Relaxed structures: P63/mmc TaS2(0001) on Fm-3m Pt(111)

9 cells of TaS2(0001) on 13 of Pt(111), with [2-1-10] along [3-41]; the film is strained by +0.7% and +0.7% in the plane and −0.5% along its normal. The learned potential PET-MAD placed the film on the substrate, for up to three pairs of terminations. DFT then relaxed up to 6 Å on each side of the interface, with the rest of the substrate held and the rest of the film rigid, and the same atoms of each slab alone.

The interface (78 Pt, 36 S and 18 Ta atoms), relaxed in r2SCAN+rVV10:
132
Lattice="-2.7828 9.6397 0 -6.9569 -7.2298 0 0 0 35.84" pbc="T T F"
Pt -6.955 -4.012 6.553
Pt -4.172 -4.012 6.553
Pt -8.346 -1.602 6.553
Pt -5.564 -1.602 6.553
Pt -2.781 -1.602 6.553
Pt -6.955 0.808 6.553
Pt -4.172 0.808 6.553
Pt -1.389 0.808 6.553
Pt -8.346 3.218 6.553
Pt -5.564 3.218 6.553
Pt -2.781 3.218 6.553
Pt -4.172 5.628 6.553
Pt -2.781 8.038 6.553
Pt -6.956 -5.623 8.844
Pt -5.565 -3.213 8.844
Pt -6.956 -0.803 8.844
Pt -4.173 -0.803 8.844
Pt -1.391 -0.803 8.844
Pt -8.347 1.607 8.844
Pt -5.565 1.607 8.844
Pt -2.782 1.607 8.844
Pt -6.956 4.017 8.844
Pt -4.173 4.017 8.844
Pt -1.39 4.017 8.844
Pt -5.565 6.427 8.844
Pt -2.782 6.427 8.844
Pt -5.566 -4.82 11.096
Pt -6.957 -2.41 11.096
Pt -4.174 -2.41 11.096
Pt -8.348 0 11.096
Pt -5.566 0 11.096
Pt -2.783 0 11.096
Pt 0 0 11.096
Pt -6.957 2.41 11.096
Pt -4.174 2.41 11.096
Pt -1.391 2.41 11.096
Pt -5.566 4.82 11.096
Pt -2.783 4.82 11.096
Pt -4.174 7.23 11.096
Pt -6.947 -4.007 13.344
Pt -4.173 -4.028 13.33
Pt -8.378 -1.561 13.319
Pt -5.572 -1.584 13.313
Pt -2.775 -1.582 13.349
Pt -4.17 0.825 13.33
Pt -5.594 3.206 13.341
Pt -2.772 3.23 13.303
Pt -4.188 5.654 13.326
Pt -6.992 0.831 13.353
Pt -1.372 0.827 13.366
Pt -8.363 3.224 13.398
Pt -2.803 8.084 13.38
Pt -5.566 -3.208 15.545
Pt -7.012 -0.761 15.549
Pt -4.188 4.042 15.483
Pt -1.373 4.078 15.527
Pt -4.174 -0.757 15.552
Pt -5.601 1.589 15.592
Pt -2.757 1.688 15.571
Pt -5.597 6.439 15.582
Pt -2.872 6.528 15.593
Pt -6.938 -5.581 15.701
Pt -1.442 -0.705 15.691
Pt -8.402 1.625 15.717
Pt -6.959 3.989 15.659
Pt -2.799 4.864 17.698
Pt -4.262 -2.376 17.779
Pt -6.988 -2.293 17.803
Pt -4.195 2.513 17.759
Pt -5.588 0.009 17.852
Pt -1.306 2.584 17.938
Pt -5.471 4.848 17.877
Pt -5.433 -4.82 17.982
Pt -8.561 0.029 17.97
Pt -0.058 0.116 18.033
Pt -2.848 0.235 17.956
Pt -6.972 2.315 17.988
Pt -4.393 7.402 17.962
S -5.798 -1.426 20.031
S -3.4 0.901 20.141
S -4.464 4.24 20.096
S -4.945 -4.67 20.204
S -2.385 -2.244 20.157
S -6.731 1.868 20.212
S -1.186 3.274 20.157
S -1.992 6.652 20.174
S -0.17 0.149 20.29
Ta -4.381 -2.74 21.602
Ta -7.622 -1.986 21.644
Ta -5.289 0.433 21.637
Ta -3.034 2.847 21.675
Ta -6.217 3.688 21.742
Ta -3.883 6.029 21.711
Ta -6.742 -5.169 21.79
Ta -2.064 -0.393 21.762
Ta -8.523 1.223 21.801
S -4.843 -4.585 23.219
S -2.532 -2.281 23.211
S -5.764 -1.44 23.152
S -3.48 0.979 23.215
S -6.646 1.785 23.24
S -1.198 3.405 23.228
S -4.375 4.191 23.248
S -2.025 6.547 23.245
S -0.205 0.163 23.296
S -6.257 -3.304 26.159
S -3.938 -0.894 26.159
S -7.184 -0.09 26.159
S -1.619 1.516 26.159
S -4.865 2.32 26.159
S -8.112 3.123 26.159
S -2.546 4.73 26.159
S -5.793 5.533 26.159
S -3.474 7.943 26.159
Ta -6.721 -5.182 27.697
Ta -4.402 -2.772 27.697
Ta -7.648 -1.968 27.697
Ta -2.083 -0.362 27.697
Ta -5.33 0.442 27.697
Ta -8.576 1.245 27.697
Ta -3.011 2.852 27.697
Ta -6.257 3.655 27.697
Ta -3.938 6.065 27.697
S -6.26 -3.308 29.249
S -3.941 -0.898 29.249
S -7.187 -0.095 29.249
S -1.622 1.512 29.249
S -4.869 2.315 29.249
S -8.115 3.119 29.249
S -2.55 4.725 29.249
S -5.796 5.529 29.249
S -3.477 7.939 29.249

The strained slab of P63/mmc TaS2(0001) alone (36 S and 18 Ta atoms), relaxed in r2SCAN+rVV10:
54
Lattice="-2.7828 9.6397 0 -6.9569 -7.2298 0 0 0 22.4" pbc="T T F"
S -4.874 -4.633 6.62
S -2.555 -2.223 6.62
S -5.801 -1.419 6.62
S -0.236 0.187 6.62
S -3.482 0.991 6.62
S -6.729 1.794 6.62
S -1.163 3.401 6.62
S -4.41 4.204 6.62
S -2.091 6.614 6.62
Ta -6.724 -5.154 8.171
Ta -4.405 -2.744 8.171
Ta -7.652 -1.941 8.171
Ta -2.086 -0.334 8.171
Ta -5.333 0.469 8.171
Ta -8.579 1.272 8.171
Ta -3.014 2.879 8.171
Ta -6.26 3.682 8.171
Ta -3.941 6.092 8.171
S -4.872 -4.632 9.713
S -2.553 -2.222 9.713
S -5.8 -1.418 9.713
S -0.234 0.188 9.713
S -3.481 0.991 9.713
S -6.727 1.795 9.713
S -1.162 3.401 9.713
S -4.408 4.205 9.713
S -2.09 6.615 9.713
S -6.271 -3.296 12.683
S -3.953 -0.886 12.683
S -7.199 -0.083 12.683
S -1.634 1.524 12.683
S -4.88 2.327 12.683
S -8.127 3.13 12.683
S -2.561 4.737 12.683
S -5.808 5.54 12.683
S -3.489 7.95 12.683
Ta -6.736 -5.174 14.221
Ta -4.417 -2.764 14.221
Ta -7.663 -1.961 14.221
Ta -2.098 -0.354 14.221
Ta -5.344 0.449 14.221
Ta -8.591 1.252 14.221
Ta -3.025 2.859 14.221
Ta -6.272 3.662 14.221
Ta -3.953 6.072 14.221
S -6.275 -3.3 15.774
S -3.956 -0.89 15.774
S -7.202 -0.087 15.774
S -1.637 1.52 15.774
S -4.883 2.323 15.774
S -8.13 3.126 15.774
S -2.564 4.733 15.774
S -5.811 5.536 15.774
S -3.492 7.946 15.774
